Relaxed structures: P6322 SrTa4O11(11-20) on P63/mmc MoTe2(0001)

1 cell of SrTa4O11(11-20) on 12 of MoTe2(0001), with [1-100] along [1-210]; the film is strained by −0.5% and −1.6% in the plane and +1.6% along its normal. The learned potential PET-MAD placed the film on the substrate, for up to three pairs of terminations. DFT then relaxed up to 6 Å on each side of the interface, with the rest of the substrate held and the rest of the film rigid, and the same atoms of each slab alone.

The interface (48 Mo, 132 O, 12 Sr, 48 Ta and 96 Te atoms), relaxed in r2SCAN+rVV10:
336
Lattice="-5.3187 -9.2123 0 10.6375 -6.1415 0 0 0 60.48" pbc="T T F"
Te 1.768 -11.26 6.967
Te 5.314 -11.26 6.967
Te -3.551 -8.189 6.967
Te -0.005 -8.189 6.967
Te 3.541 -8.189 6.967
Te 7.087 -8.189 6.967
Te -1.778 -5.118 6.967
Te 1.768 -5.118 6.967
Te 5.314 -5.118 6.967
Te 8.86 -5.118 6.967
Te -0.005 -2.047 6.967
Te 3.541 -2.047 6.967
Mo 5.312 -13.306 8.757
Mo -0.007 -10.235 8.757
Mo 3.539 -10.235 8.757
Mo 7.085 -10.235 8.757
Mo -1.78 -7.164 8.757
Mo 1.766 -7.164 8.757
Mo 5.312 -7.164 8.757
Mo 8.858 -7.164 8.757
Mo -0.007 -4.094 8.757
Mo 3.539 -4.094 8.757
Mo 7.085 -4.094 8.757
Mo 1.766 -1.023 8.757
Te 1.767 -11.26 10.551
Te 5.313 -11.26 10.551
Te -3.552 -8.189 10.551
Te -0.006 -8.189 10.551
Te 3.54 -8.189 10.551
Te 7.086 -8.189 10.551
Te -1.779 -5.118 10.551
Te 1.767 -5.118 10.551
Te 5.313 -5.118 10.551
Te 8.859 -5.118 10.551
Te -0.006 -2.047 10.551
Te 3.54 -2.047 10.551
Te 5.319 -13.307 14.028
Te 0 -10.236 14.028
Te 3.546 -10.236 14.028
Te 7.092 -10.236 14.028
Te -1.773 -7.165 14.028
Te 1.773 -7.165 14.028
Te 5.319 -7.165 14.028
Te 8.865 -7.165 14.028
Te 0 -4.094 14.028
Te 3.546 -4.094 14.028
Te 7.092 -4.094 14.028
Te 1.773 -1.024 14.028
Mo 1.773 -11.26 15.824
Mo 5.319 -11.26 15.824
Mo -3.546 -8.189 15.824
Mo 0 -8.189 15.824
Mo 3.546 -8.189 15.824
Mo 7.092 -8.189 15.824
Mo -1.773 -5.118 15.824
Mo 1.773 -5.118 15.824
Mo 5.319 -5.118 15.824
Mo 8.865 -5.118 15.824
Mo 0 -2.047 15.824
Mo 3.546 -2.047 15.824
Te 5.319 -13.307 17.619
Te 0 -10.236 17.619
Te 3.546 -10.236 17.619
Te 7.092 -10.236 17.619
Te -1.773 -7.165 17.619
Te 1.773 -7.165 17.619
Te 5.319 -7.165 17.619
Te 8.865 -7.165 17.619
Te 0 -4.094 17.619
Te 3.546 -4.094 17.619
Te 7.092 -4.094 17.619
Te 1.773 -1.024 17.619
Te 1.773 -11.26 21.148
Te 5.319 -11.26 21.148
Te -3.546 -8.189 21.148
Te 0 -8.189 21.148
Te 3.546 -8.189 21.148
Te 7.092 -8.189 21.148
Te -1.773 -5.118 21.148
Te 1.773 -5.118 21.148
Te 5.319 -5.118 21.148
Te 8.865 -5.118 21.148
Te 0 -2.047 21.148
Te 3.546 -2.047 21.148
Mo 5.319 -13.307 22.943
Mo 0 -10.236 22.943
Mo 3.546 -10.236 22.943
Mo 7.092 -10.236 22.943
Mo -1.773 -7.165 22.943
Mo 1.773 -7.165 22.943
Mo 5.319 -7.165 22.943
Mo 8.865 -7.165 22.943
Mo 0 -4.094 22.943
Mo 3.546 -4.094 22.943
Mo 7.092 -4.094 22.943
Mo 1.773 -1.024 22.943
Te 1.773 -11.26 24.739
Te 5.319 -11.26 24.739
Te -3.546 -8.189 24.739
Te 0 -8.189 24.739
Te 3.546 -8.189 24.739
Te 7.092 -8.189 24.739
Te -1.773 -5.118 24.739
Te 1.773 -5.118 24.739
Te 5.319 -5.118 24.739
Te 8.865 -5.118 24.739
Te 0 -2.047 24.739
Te 3.546 -2.047 24.739
Te 1.769 -13.293 28.246
Te 5.315 -13.29 28.219
Te -3.547 -10.228 28.219
Te 0.005 -10.217 28.229
Te 3.555 -10.227 28.24
Te 8.873 -7.164 28.24
Te -1.765 -7.147 28.241
Te 5.334 -7.141 28.236
Te -0.003 -4.099 28.243
Te 7.103 -10.227 28.255
Te 1.782 -7.159 28.284
Te 3.54 -4.081 28.288
Mo 3.553 -14.319 30.022
Mo 5.319 -11.254 30.032
Mo -1.77 -11.193 30.033
Mo 1.769 -11.239 30.034
Mo -3.552 -8.181 30.004
Mo -0.023 -8.201 30.049
Mo 3.605 -8.194 30.042
Mo 7.088 -8.167 30.033
Mo 0.017 -2.055 30.029
Mo -1.761 -5.111 30.058
Mo 1.732 -5.095 30.071
Mo 5.346 -5.118 30.062
Te 1.81 -13.288 31.837
Te 5.327 -13.309 31.802
Te -3.557 -10.198 31.83
Te 3.558 -10.243 31.842
Te 7.088 -10.209 31.827
Te -1.807 -7.174 31.836
Te 1.805 -7.204 31.771
Te 8.882 -7.165 31.814
Te 3.539 -4.036 31.764
Te 0.007 -10.227 31.859
Te 5.348 -7.154 31.871
Te -0.023 -4.067 31.875
O 0.012 -6.458 34.22
O 5.305 -4.682 34.29
O 8.267 -5.565 34.63
O -3.004 -5.713 34.686
Ta 1.55 -7.199 34.776
O 2.647 -5.543 34.784
Ta 3.741 -3.954 34.768
O 3.332 -8.211 34.88
O 2.012 -2.837 34.87
O 5.173 -13.163 35.07
O 4.964 -10.232 35.403
O 0.387 -0.782 35.4
Ta 4.437 -14.798 35.619
Ta 6.131 -11.657 35.64
O -0.697 -11.548 35.641
O 6.271 -7.989 35.738
O -0.95 -3.054 35.707
O 0.76 -8.687 35.762
Ta 7.977 -8.614 36.269
Sr -1.003 -5.599 36.297
Ta 4.343 -8.59 36.379
Sr 6.289 -5.49 36.363
Ta 0.998 -2.437 36.36
O 7.455 -10.392 36.715
O 8.49 -6.836 36.743
O 1.346 -6.644 36.685
O 3.928 -4.332 36.712
O 4.135 -6.792 37.161
O 1.166 -4.221 37.157
O 2.56 -1.89 37.424
O 4.571 -14.318 37.541
O 6.024 -12.117 37.547
Ta -0.861 -11.66 37.512
O 2.818 -9.14 37.473
Ta 0.994 -8.392 37.689
Ta 2.648 -5.494 37.659
O 0.032 -10.071 37.872
O 5.378 -9.41 38.088
O 5.986 -3.562 38.139
O -0.051 -1.653 38.076
O -0.687 -7.476 38.172
O 7.989 -8.631 38.26
Ta 6.928 -10.343 38.697
Ta 9.008 -6.904 38.703
O 7.459 -5.697 38.804
O -2.179 -5.412 38.802
Ta 5.294 -13.234 39.007
O 2.03 -6.826 38.991
O 3.116 -4.424 39.12
O 3.488 -12.56 39.235
O -3.531 -7.773 39.215
O -1.223 -11.483 39.735
Sr 3.504 -10.086 39.729
Sr 1.801 -1.051 39.721
O 4.855 -15.001 39.848
Ta 1.697 -13.241 39.756
O 5.749 -11.466 39.841
O 1.2 -8.876 39.768
Ta -1.762 -7.081 39.762
O 1.464 -11.396 40.43
O -1.513 -8.939 40.431
O 7.283 -9.792 40.583
O 8.627 -7.477 40.581
Ta -0.026 -10.167 40.762
O -0.151 -6.576 40.773
O 5.422 -4.547 40.775
Ta 1.677 -7.22 40.956
Ta 3.593 -3.902 40.957
O 2.638 -5.564 41.284
O 3.286 -8.233 41.393
O -2.698 -6.329 41.383
O 7.969 -4.794 41.383
O 1.98 -2.896 41.391
O 5.293 -13.238 41.486
Ta 6.249 -11.577 41.81
Ta 9.657 -5.688 41.808
O 4.78 -10.319 41.993
Ta 7.953 -8.632 42.002
O 0.489 -0.806 41.991
O -0.665 -11.344 42.184
O 0.611 -8.996 42.188
O 6.144 -7.969 42.335
O -0.878 -3.155 42.341
O 7.437 -10.368 42.966
Ta 4.403 -8.638 42.974
O 1.391 -6.876 42.973
O 8.469 -6.896 42.965
Sr -0.923 -5.585 42.969
Sr 6.193 -5.54 42.969
O 3.878 -4.248 42.976
Ta 0.865 -2.483 42.973
O 4.123 -6.79 43.601
O 1.147 -4.333 43.602
O 4.623 -14.398 43.754
O 5.968 -12.083 43.752
O 2.763 -9.154 43.946
Ta 2.633 -5.561 43.933
O 2.508 -1.97 43.944
Ta 0.933 -8.508 44.128
Ta 4.337 -2.614 44.127
O -0.021 -10.17 44.455
O 5.31 -9.401 44.554
O -0.679 -7.502 44.562
O 5.946 -3.627 44.564
O -0.039 -1.723 44.554
O 7.953 -8.632 44.657
Ta 6.998 -10.294 44.979
Ta 8.908 -6.971 44.981
Ta 5.293 -13.238 45.173
O 7.44 -5.713 45.164
O -2.17 -5.412 45.162
O 1.994 -6.738 45.355
O 3.271 -4.39 45.36
O 3.485 -12.575 45.506
O -3.538 -7.761 45.512
O 4.778 -14.974 46.137
Ta 1.744 -13.245 46.145
O -1.268 -11.482 46.144
O 5.809 -11.502 46.136
Sr -3.582 -10.191 46.14
Sr 3.533 -10.147 46.14
O 1.219 -8.854 46.147
Ta -1.795 -7.089 46.144
O 1.464 -11.396 46.772
O -1.513 -8.939 46.773
O 7.283 -9.792 46.925
O 8.627 -7.477 46.923
Ta -0.026 -10.167 47.104
O -0.151 -6.576 47.115
O 5.422 -4.547 47.117
Ta 1.677 -7.22 47.298
Ta 3.593 -3.902 47.299
O 2.638 -5.564 47.626
O 3.286 -8.233 47.735
O -2.698 -6.329 47.725
O 7.969 -4.794 47.725
O 1.98 -2.896 47.733
O 5.293 -13.238 47.828
Ta 6.299 -11.59 48.199
Ta 9.606 -5.68 48.195
O 4.758 -10.37 48.364
Ta 7.951 -8.634 48.368
O 0.508 -0.759 48.36
O -0.722 -11.31 48.578
O 0.663 -9.036 48.585
O 6.102 -7.947 48.6
O -0.839 -3.181 48.598
Ta 4.465 -8.661 49.264
O 1.364 -6.871 49.275
Sr 6.208 -5.604 49.254
Sr -0.944 -5.524 49.257
O 3.902 -4.259 49.276
Ta 0.8 -2.471 49.258
O 7.469 -10.29 49.376
O 8.435 -6.976 49.375
O 4.264 -14.072 49.968
O 6.328 -12.412 49.971
O 4.101 -6.829 49.981
O 1.164 -4.299 49.977
O 2.804 -9.253 50.309
O 2.46 -1.869 50.303
Ta 2.631 -5.566 50.402
Ta 1.156 -8.436 50.483
Ta 4.105 -2.691 50.481
O -0.759 -7.52 50.841
O 6.02 -3.614 50.842
O -0.063 -1.667 50.848
O -0.024 -10.172 50.947
O 5.325 -9.461 50.856
Ta 5.293 -13.244 51.356
O 7.947 -8.634 51.44
O 1.845 -6.816 51.577
O 3.409 -4.306 51.575
O 3.388 -12.336 51.805
O -3.446 -8.011 51.811
Ta 6.838 -10.126 51.876
Ta 9.063 -7.149 51.871
O 7.455 -5.694 52.236
O -2.197 -5.441 52.244
Ta 1.803 -13.081 52.263
Ta -1.857 -7.266 52.266
O 4.876 -14.749 52.445
O 5.696 -11.735 52.444
O -1.5 -11.274 52.526
O 1.44 -9.059 52.528
Sr 3.777 -9.929 52.623
Sr 1.482 -1.209 52.619
Ta -0.027 -10.171 52.903
O 6.186 -9.407 53.35
O -0.916 -1.729 53.344
O 1.108 -11.696 53.5
O -1.159 -8.642 53.506

The strained slab of P6322 SrTa4O11(11-20) alone (132 O, 12 Sr and 48 Ta atoms), relaxed in r2SCAN+rVV10:
192
Lattice="-5.3187 -9.2123 0 10.6375 -6.1415 0 0 0 33.6" pbc="T T F"
O 0.599 -6.745 6.918
O 4.887 -4.446 7.101
O 7.567 -11.369 7.567
O 8.33 -5.311 7.816
O 3.459 -8.208 7.999
O 1.925 -2.813 7.961
Ta 1.772 -7.304 8.136
Ta 3.623 -3.769 8.134
O 5.513 -13.207 8.21
Sr -0.805 -5.341 8.419
O 2.635 -5.497 8.477
O 0.406 -0.719 8.573
O 4.877 -10.312 8.661
O -0.967 -2.934 8.739
Ta 4.507 -14.687 8.784
Ta 6.219 -11.551 8.755
O -0.716 -11.481 8.934
O 6.307 -8.032 8.858
O 0.828 -8.743 9.015
Sr 6.266 -5.489 9.142
Ta 7.998 -8.602 9.45
Ta 0.993 -2.325 9.579
Ta 4.372 -8.618 9.661
O 7.588 -10.443 9.889
O 8.486 -6.799 9.861
O 1.11 -6.6 9.893
O 4.083 -4.328 9.965
O 4.109 -6.819 10.31
O 1.158 -4.123 10.278
O 2.557 -1.851 10.6
O 4.563 -14.242 10.684
O 6.067 -12.064 10.716
O 2.829 -9.122 10.667
Ta 2.592 -5.465 10.722
Ta -0.839 -11.691 10.837
Ta 0.932 -8.351 10.928
O 0.059 -10.094 11.166
O 5.428 -9.379 11.227
O -0.06 -1.604 11.197
O 6.055 -3.526 11.325
O 8.008 -8.618 11.436
O -0.763 -7.574 11.373
Ta 7 -10.375 11.86
Ta 8.957 -6.863 11.859
O 7.451 -5.689 11.967
O 2.003 -6.794 12.112
O -2.143 -5.382 12.058
Ta 5.311 -13.193 12.154
O 3.114 -4.386 12.232
O 3.499 -12.542 12.424
O -3.544 -7.761 12.397
Ta 1.717 -13.223 12.938
O -1.247 -11.467 12.925
Sr 3.522 -10.073 12.899
Ta -1.765 -7.075 12.94
Sr 1.773 -1.024 12.902
O 4.832 -14.979 12.993
O 5.754 -11.437 13.004
O 1.228 -8.85 12.963
O 1.464 -11.385 13.597
O -1.512 -8.927 13.599
O 8.628 -7.465 13.749
O 7.284 -9.78 13.75
Ta -0.025 -10.155 13.929
O -0.15 -6.564 13.941
O 5.423 -4.535 13.943
Ta 1.678 -7.208 14.123
Ta 3.593 -3.89 14.124
O 2.639 -5.552 14.452
O 3.287 -8.221 14.561
O -2.698 -6.317 14.55
O 7.97 -4.782 14.55
O 1.981 -2.884 14.559
O 5.294 -13.226 14.653
Ta 6.25 -11.565 14.977
Ta 9.658 -5.676 14.976
O 4.781 -10.307 15.16
Ta 7.953 -8.62 15.169
O 0.49 -0.794 15.158
O -0.664 -11.332 15.352
O 0.612 -8.984 15.356
O 6.145 -7.957 15.502
O -0.877 -3.143 15.508
O 7.438 -10.356 16.134
Ta 4.404 -8.627 16.141
O 1.392 -6.864 16.141
O 8.47 -6.884 16.133
Sr -0.922 -5.573 16.137
Sr 6.194 -5.529 16.137
O 3.879 -4.236 16.143
Ta 0.866 -2.471 16.141
O 4.124 -6.779 16.768
O 1.148 -4.321 16.77
O 4.624 -14.386 16.921
O 5.968 -12.072 16.92
O 2.763 -9.142 17.114
Ta 2.634 -5.549 17.1
O 2.509 -1.958 17.112
Ta 0.934 -8.496 17.295
Ta 4.338 -2.602 17.294
O -0.02 -10.158 17.623
O 5.311 -9.389 17.721
O -0.678 -7.491 17.73
O 5.947 -3.615 17.732
O -0.038 -1.711 17.721
O 7.954 -8.62 17.824
Ta 6.999 -10.282 18.147
Ta 8.909 -6.959 18.148
Ta 5.294 -13.226 18.34
O 7.441 -5.701 18.331
O -2.169 -5.4 18.329
O 1.995 -6.726 18.523
O 3.272 -4.378 18.527
O 3.486 -12.563 18.673
O -3.537 -7.75 18.679
O 4.779 -14.962 19.305
Ta 1.745 -13.233 19.312
O -1.267 -11.47 19.312
O 5.81 -11.49 19.304
Sr -3.581 -10.179 19.308
Sr 3.534 -10.135 19.308
O 1.22 -8.842 19.314
Ta -1.794 -7.077 19.312
O 1.464 -11.385 19.939
O -1.512 -8.927 19.941
O 7.284 -9.78 20.092
O 8.628 -7.465 20.091
Ta -0.025 -10.155 20.271
O -0.15 -6.564 20.283
O 5.423 -4.535 20.285
Ta 1.678 -7.208 20.465
Ta 3.593 -3.89 20.466
O 2.639 -5.552 20.794
O 3.287 -8.221 20.903
O -2.698 -6.317 20.892
O 7.97 -4.782 20.892
O 1.981 -2.884 20.901
O 5.294 -13.226 20.995
Ta 6.3 -11.578 21.367
Ta 9.607 -5.668 21.363
O 4.758 -10.358 21.532
Ta 7.952 -8.622 21.535
O 0.509 -0.747 21.528
O -0.721 -11.298 21.745
O 0.663 -9.024 21.753
O 6.103 -7.935 21.768
O -0.839 -3.169 21.766
Ta 4.466 -8.649 22.431
O 1.365 -6.859 22.443
Sr 6.209 -5.592 22.421
Sr -0.943 -5.512 22.424
O 3.903 -4.247 22.444
Ta 0.801 -2.459 22.426
O 7.47 -10.278 22.544
O 8.436 -6.964 22.542
O 4.265 -14.06 23.135
O 6.329 -12.4 23.139
O 4.102 -6.817 23.149
O 1.165 -4.287 23.144
O 2.805 -9.241 23.477
O 2.461 -1.857 23.471
Ta 2.632 -5.554 23.57
Ta 4.106 -2.68 23.649
Ta 1.157 -8.424 23.651
O 5.325 -9.45 24.024
O -0.758 -7.508 24.009
O 6.02 -3.602 24.01
O -0.062 -1.655 24.016
O -0.024 -10.161 24.115
Ta 5.293 -13.232 24.523
O 7.947 -8.622 24.607
O 1.846 -6.805 24.745
O 3.41 -4.294 24.743
O 3.389 -12.324 24.972
Ta 6.839 -10.114 25.044
O -3.445 -8 24.979
Ta 9.064 -7.137 25.039
Ta 1.803 -13.069 25.431
Ta -1.856 -7.254 25.433
O 7.456 -5.683 25.404
O -2.196 -5.429 25.411
O 4.877 -14.737 25.613
O 5.697 -11.723 25.612
O -1.499 -11.262 25.694
O 1.441 -9.047 25.696
Sr 3.778 -9.917 25.791
Sr 1.483 -1.197 25.787
Ta -0.026 -10.159 26.07
O 6.187 -9.395 26.518
O -0.915 -1.717 26.512
O 1.108 -11.684 26.668
O -1.158 -8.63 26.674

The strained slab of P6322 SrTa4O11(11-20) alone (132 O, 12 Sr and 48 Ta atoms), relaxed in r2SCAN+rVV10:
192
Lattice="-5.3187 -9.2123 0 10.6375 -6.1415 0 0 0 33.6" pbc="T T F"
O 5.497 -5.186 6.975
O 1.695 -4.767 6.976
O 6.102 -10.756 7.076
O -4.227 -8.406 7.076
Ta 3.596 -4.976 7.548
Sr 5.301 -8.393 7.854
O 3.384 -6.796 7.944
O 3.808 -3.156 7.943
Sr 1.893 -1.557 7.851
O 7.798 -9.132 8.104
O 10.031 -6.96 8.097
O 3.474 -13.711 8.202
O -1.6 -5.452 8.205
Ta 7.032 -5.104 8.208
Ta 0.161 -4.847 8.21
Ta 5.509 -14.348 8.581
Ta 7.001 -10.957 8.581
O 7.178 -6.839 8.703
O 0.016 -3.11 8.702
O 0.246 -10.911 8.861
O 1.627 -8.25 8.862
O 6.256 -12.653 9.041
Ta 8.917 -8.045 9.191
O 3.596 -4.975 9.504
O 5.633 -9.994 9.582
O -3.763 -9.171 9.583
O 0.929 -5.66 9.643
O 6.264 -4.288 9.64
Ta 0.936 -9.581 10.002
Ta 2.682 -6.859 9.98
Ta 4.51 -3.091 9.979
O 4.219 -7.882 10.156
O 2.974 -2.068 10.156
O 2.766 -10.217 10.44
O -0.893 -8.945 10.439
O 9.033 -6.73 10.569
O -1.832 -3.218 10.57
O 5.052 -13.905 11.086
O 7.46 -11.396 11.085
Sr 2.749 -12.648 11.207
O 0.434 -11.306 11.181
Ta 4.536 -9.617 11.189
Ta -2.663 -9.544 11.188
O 1.439 -7.857 11.182
Sr -0.875 -6.515 11.209
O 4.737 -11.396 11.856
O -2.863 -7.765 11.854
O 2.945 -6.147 11.877
O 4.248 -3.805 11.875
Ta 6.256 -12.65 12.087
O 6.183 -9.028 12.068
O 1.011 -0.921 12.07
Ta 7.996 -9.754 12.306
Ta 9.837 -6.332 12.308
O -1.719 -10.349 12.697
O 3.594 -8.812 12.699
O 8.916 -8.044 12.757
O 8.264 -5.304 12.774
O -1.074 -4.647 12.775
O 0.937 -9.581 12.91
Ta -0.018 -11.242 13.159
Ta 1.892 -7.919 13.16
O 1.452 -12.501 13.341
O 0.424 -6.661 13.344
Ta 3.596 -4.974 13.352
O 5.616 -13.827 13.535
O 6.893 -11.479 13.539
O 5.403 -5.638 13.691
O 1.788 -4.31 13.685
O 7.672 -9.359 14.324
Sr 5.358 -8.068 14.32
O 3.081 -6.709 14.317
O 10.16 -6.731 14.326
Ta 0.047 -4.98 14.325
Ta 7.146 -4.966 14.324
O 4.112 -3.238 14.316
Sr 1.836 -1.882 14.32
O 7.428 -6.816 14.953
O -0.233 -3.132 14.951
O 0.267 -10.739 15.104
O 1.611 -8.425 15.103
O 3.47 -13.665 15.295
Ta 8.915 -8.044 15.283
O -1.594 -5.495 15.297
Ta 5.299 -14.309 15.478
Ta 7.214 -10.991 15.479
O 6.26 -12.653 15.806
O 5.602 -9.985 15.913
O -3.729 -9.18 15.915
O 0.953 -5.742 15.905
O 6.242 -4.206 15.904
O 3.596 -4.973 16.008
Ta 2.641 -6.636 16.33
Ta 4.552 -3.312 16.331
Ta 0.937 -9.58 16.523
O 4.111 -7.895 16.512
O 3.084 -2.055 16.515
O 8.275 -9.221 16.706
O 9.552 -6.873 16.71
O 2.744 -10.244 16.862
O -0.871 -8.916 16.857
O 5.013 -13.965 17.495
Sr 2.699 -12.674 17.491
O 0.422 -11.315 17.488
O 7.5 -11.337 17.497
Ta -2.612 -9.586 17.496
Ta 4.486 -9.572 17.495
O 1.453 -7.844 17.487
Sr -0.823 -6.488 17.491
O 4.768 -11.422 18.124
O -2.893 -7.738 18.122
O 2.926 -6.133 18.275
O 4.271 -3.819 18.274
Ta 6.255 -12.65 18.454
O 6.13 -9.059 18.466
O 1.066 -0.889 18.468
Ta 7.958 -9.703 18.649
Ta 9.874 -6.385 18.649
O 8.919 -8.047 18.977
O -1.706 -10.348 19.076
O 3.583 -8.812 19.076
O 8.261 -5.379 19.084
O -1.07 -4.574 19.086
O 0.937 -9.579 19.178
Ta -0.018 -11.242 19.501
Ta 1.892 -7.919 19.503
O 1.452 -12.501 19.683
O 0.424 -6.661 19.686
Ta 3.596 -4.974 19.694
O 5.616 -13.827 19.877
O 6.893 -11.479 19.881
O 5.403 -5.638 20.033
O 1.788 -4.31 20.028
O 7.608 -9.332 20.63
O 10.22 -6.764 20.632
Sr 5.297 -8.077 20.724
O 3.087 -6.698 20.675
Ta 0.069 -5.006 20.696
Ta 7.117 -4.94 20.697
O 4.109 -3.256 20.688
Sr 1.901 -1.879 20.722
O 7.425 -6.83 21.207
O -0.233 -3.122 21.214
O 0.19 -10.646 21.438
O 1.709 -8.454 21.488
Ta 8.911 -8.047 21.478
O 3.477 -13.66 21.588
O -1.6 -5.504 21.59
Ta 5.215 -14.377 21.764
Ta 7.293 -10.934 21.767
O 6.27 -12.668 22.173
O 0.977 -5.634 22.271
O 6.21 -4.329 22.278
O 5.667 -10.043 22.428
O -3.808 -9.162 22.437
O 3.587 -5.015 22.476
Ta 2.561 -6.636 22.725
Ta 4.569 -3.424 22.762
Ta 0.916 -9.596 22.904
O 8.341 -9.246 22.925
O 9.469 -6.854 22.927
O 4.15 -7.918 22.977
O 3.036 -2.085 22.994
O 2.82 -10.197 23.35
O -0.984 -9.001 23.35
O 0.661 -11.449 23.701
O 1.147 -7.742 23.715
O 4.872 -13.944 23.751
O -3 -5.233 23.758
Ta -2.646 -9.712 24.005
Ta 4.494 -9.492 23.997
Ta 6.258 -12.663 24.166
O 2.804 -6.373 24.634
O 4.367 -3.644 24.668
O 4.997 -11.47 24.864
Ta 7.97 -9.581 24.857
O -3.131 -7.718 24.876
Ta 9.837 -6.517 24.857
Sr 2.782 -12.579 24.967
O 6.202 -9.12 25.008
Sr -0.927 -6.59 25.009
O 0.965 -0.854 25.02
O 0.923 -9.596 25.17
O 8.888 -8.04 25.418
Ta -0.154 -11.27 25.498
Ta 2.012 -7.927 25.498
O -1.804 -10.287 25.663
O 3.655 -8.926 25.658
O 3.854 -14.5 25.991
O -1.992 -4.656 26
O 0.993 -12.025 26.632
O 0.88 -7.166 26.645
